Relaxed structures: R-3m NaInSe2(01-12) on P63/mmc MoTe2(0001)

3 cells of NaInSe2(01-12) on 8 of MoTe2(0001), with [01-1-1] along [11-20]; the film is strained by +2.9% and −2.5% in the plane and −0.2% along its normal. The learned potential PET-MAD placed the film on the substrate, for up to three pairs of terminations. DFT then relaxed up to 6 Å on each side of the interface, with the rest of the substrate held and the rest of the film rigid, and the same atoms of each slab alone.

The interface (21 In, 32 Mo, 21 Na, 42 Se and 64 Te atoms), relaxed in r2SCAN+rVV10:
180
Lattice="7.0916 0 0 0 12.2831 0 0 0 64" pbc="T T F"
Te 1.768 1.024 6.611
Te 5.314 1.024 6.611
Te 3.541 4.094 6.611
Te 7.087 4.094 6.611
Te 1.768 7.165 6.611
Te 5.314 7.165 6.611
Te 3.541 10.236 6.611
Te 7.087 10.236 6.611
Mo 3.539 2.048 8.4
Mo 7.085 2.048 8.4
Mo 1.766 5.119 8.4
Mo 5.312 5.119 8.4
Mo 3.539 8.19 8.4
Mo 7.085 8.19 8.4
Mo 1.766 11.26 8.4
Mo 5.312 11.26 8.4
Te 1.767 1.024 10.194
Te 5.313 1.024 10.194
Te 3.54 4.094 10.194
Te 7.086 4.094 10.194
Te 1.767 7.165 10.194
Te 5.313 7.165 10.194
Te 3.54 10.236 10.194
Te 7.086 10.236 10.194
Te 0 2.047 13.672
Te 3.546 2.047 13.672
Te 1.773 5.118 13.672
Te 5.319 5.118 13.672
Te 0 8.189 13.672
Te 3.546 8.189 13.672
Te 1.773 11.259 13.672
Te 5.319 11.259 13.672
Mo 1.773 1.024 15.468
Mo 5.319 1.024 15.468
Mo 0 4.094 15.468
Mo 3.546 4.094 15.468
Mo 1.773 7.165 15.468
Mo 5.319 7.165 15.468
Mo 0 10.236 15.468
Mo 3.546 10.236 15.468
Te 0 2.047 17.263
Te 3.546 2.047 17.263
Te 1.773 5.118 17.263
Te 5.319 5.118 17.263
Te 0 8.189 17.263
Te 3.546 8.189 17.263
Te 1.773 11.259 17.263
Te 5.319 11.259 17.263
Te 1.773 1.024 20.792
Te 5.319 1.024 20.792
Te 0 4.094 20.792
Te 3.546 4.094 20.792
Te 1.773 7.165 20.792
Te 5.319 7.165 20.792
Te 0 10.236 20.792
Te 3.546 10.236 20.792
Mo 0 2.047 22.587
Mo 3.546 2.047 22.587
Mo 1.773 5.118 22.587
Mo 5.319 5.118 22.587
Mo 0 8.189 22.587
Mo 3.546 8.189 22.587
Mo 1.773 11.259 22.587
Mo 5.319 11.259 22.587
Te 1.773 1.024 24.383
Te 5.319 1.024 24.383
Te 0 4.094 24.383
Te 3.546 4.094 24.383
Te 1.773 7.165 24.383
Te 5.319 7.165 24.383
Te 0 10.236 24.383
Te 3.546 10.236 24.383
Te 3.542 8.2 27.823
Te 7.074 8.201 27.821
Te 5.306 11.291 27.841
Te 3.531 2.054 27.878
Te 7.084 2.052 27.878
Te 1.76 5.121 27.863
Te 5.306 5.101 27.85
Te 1.762 11.279 27.854
Mo 1.761 7.201 29.619
Mo 5.309 7.161 29.614
Mo 3.55 10.24 29.626
Mo 7.063 10.241 29.623
Mo 1.762 1.03 29.675
Mo 5.307 1.033 29.668
Mo 3.537 4.105 29.664
Mo 7.074 4.103 29.662
Te 1.756 5.174 31.413
Te 3.554 8.193 31.407
Te 7.063 8.197 31.407
Te 1.759 11.226 31.408
Te 5.307 11.257 31.444
Te 3.535 2.06 31.468
Te 7.081 2.058 31.468
Te 5.307 5.14 31.452
Se 1.848 4.128 34.739
Se 1.754 8.248 34.726
Se 1.828 0.11 34.757
Na 6.359 0.318 36.237
Na 6.365 4.391 36.229
In 2.36 10.329 36.241
In 2.411 2.157 36.323
In 2.381 6.237 36.256
Na 6.339 8.491 36.269
Se 3.83 8.766 37.828
Se 3.862 0.574 37.888
Se 3.851 4.68 37.854
Se 0.445 2.411 38.083
Se 0.453 6.494 38.065
Se 0.451 10.6 38.065
In 1.662 0.406 39.572
Na 5.123 2.514 39.599
In 1.66 4.5 39.569
Na 5.124 6.605 39.588
In 1.659 8.596 39.564
Na 5.121 10.688 39.582
Se 6.577 0.404 41.248
Se 2.705 2.496 41.155
Se 6.577 4.499 41.248
Se 2.705 6.591 41.155
Se 6.577 8.593 41.248
Se 2.705 10.685 41.155
Na 4.109 0.427 42.833
In 0.565 2.475 42.832
Na 4.109 4.521 42.833
In 0.565 6.569 42.832
Na 4.109 8.616 42.833
In 0.565 10.663 42.832
Se 1.643 0.449 44.417
Se 1.643 4.544 44.417
Se 1.643 8.638 44.417
Se 5.515 2.451 44.51
Se 5.515 6.546 44.51
Se 5.515 10.64 44.51
In 6.594 0.428 46.094
Na 3.047 2.474 46.095
In 6.594 4.522 46.094
Na 3.047 6.569 46.095
In 6.594 8.616 46.094
Na 3.047 10.663 46.095
Se 0.581 2.496 47.679
Se 0.581 6.591 47.679
Se 0.581 10.685 47.679
Se 4.453 0.404 47.772
Se 4.453 4.499 47.772
Se 4.453 8.593 47.772
Na 1.984 0.427 49.357
In 5.531 2.475 49.356
Na 1.984 4.521 49.357
In 5.531 6.569 49.356
Na 1.984 8.616 49.357
In 5.531 10.663 49.356
Se 6.61 0.449 50.941
Se 6.61 4.544 50.941
Se 6.61 8.638 50.941
Se 3.39 2.451 51.034
Se 3.39 6.546 51.034
Se 3.39 10.64 51.034
In 4.433 0.425 52.613
Na 0.985 2.479 52.618
In 4.433 4.519 52.613
Na 0.985 6.573 52.618
In 4.433 8.614 52.613
Na 0.985 10.668 52.618
Se 5.637 2.488 54.093
Se 5.637 6.583 54.093
Se 5.637 10.677 54.093
Se 2.292 0.408 54.38
Se 2.292 4.503 54.38
Se 2.292 8.597 54.38
Na 6.789 0.443 55.867
In 3.691 2.532 55.91
Na 6.789 4.538 55.867
In 3.691 6.626 55.91
Na 6.789 8.632 55.867
In 3.691 10.721 55.91
Se 4.33 0.493 57.462
Se 4.33 4.587 57.462
Se 4.33 8.682 57.462

The strained slab of R-3m NaInSe2(01-12) alone (21 In, 21 Na and 42 Se atoms), relaxed in r2SCAN+rVV10:
84
Lattice="7.0916 0 0 0 12.2831 0 0 0 35.84" pbc="T T F"
Se 1.697 3.984 6.532
Se 1.699 8.079 6.533
Se 1.698 12.173 6.533
In 2.266 1.964 8.049
In 2.267 6.057 8.049
In 2.268 10.153 8.05
Na 6.297 0.188 8.16
Na 6.296 4.282 8.16
Na 6.298 8.377 8.16
Se 3.807 0.582 9.685
Se 3.807 4.677 9.685
Se 3.808 8.772 9.686
Se 0.42 2.323 9.924
Se 0.42 6.418 9.924
Se 0.42 10.512 9.924
In 1.649 0.346 11.41
Na 5.088 2.492 11.421
In 1.649 4.44 11.41
Na 5.088 6.587 11.421
In 1.65 8.535 11.41
Na 5.089 10.68 11.424
Se 2.686 2.449 12.998
Se 2.686 6.543 12.998
Se 2.686 10.638 12.998
Se 6.558 0.357 13.091
Se 6.558 4.451 13.091
Se 6.558 8.546 13.091
Na 4.09 0.38 14.676
In 0.545 2.427 14.675
Na 4.09 4.474 14.676
In 0.545 6.522 14.675
Na 4.09 8.569 14.676
In 0.545 10.616 14.675
Se 1.624 0.402 16.26
Se 1.624 4.496 16.26
Se 1.624 8.591 16.26
Se 5.496 2.404 16.353
Se 5.496 6.498 16.353
Se 5.496 10.593 16.353
In 6.575 0.38 17.937
Na 3.028 2.427 17.938
In 6.575 4.474 17.937
Na 3.028 6.521 17.938
In 6.575 8.569 17.937
Na 3.028 10.616 17.938
Se 0.561 2.449 19.522
Se 0.561 6.543 19.522
Se 0.561 10.638 19.522
Se 4.434 0.357 19.615
Se 4.434 4.451 19.615
Se 4.434 8.546 19.615
Na 1.965 0.38 21.2
In 5.512 2.427 21.199
Na 1.965 4.474 21.2
In 5.512 6.522 21.199
Na 1.965 8.569 21.2
In 5.512 10.616 21.199
Se 6.591 0.402 22.784
Se 6.591 4.496 22.784
Se 6.591 8.591 22.784
Se 3.371 2.404 22.877
Se 3.371 6.498 22.877
Se 3.371 10.593 22.877
In 4.414 0.378 24.456
Na 0.966 2.432 24.461
In 4.414 4.472 24.456
Na 0.966 6.526 24.461
In 4.414 8.566 24.456
Na 0.966 10.62 24.461
Se 5.618 2.441 25.935
Se 5.618 6.535 25.935
Se 5.618 10.63 25.935
Se 2.273 0.361 26.222
Se 2.273 4.455 26.222
Se 2.273 8.55 26.222
Na 6.769 0.396 27.71
Na 6.769 4.49 27.71
Na 6.769 8.585 27.71
In 3.672 2.485 27.753
In 3.672 6.579 27.753
In 3.672 10.673 27.753
Se 4.311 0.446 29.305
Se 4.311 4.54 29.305
Se 4.311 8.634 29.305
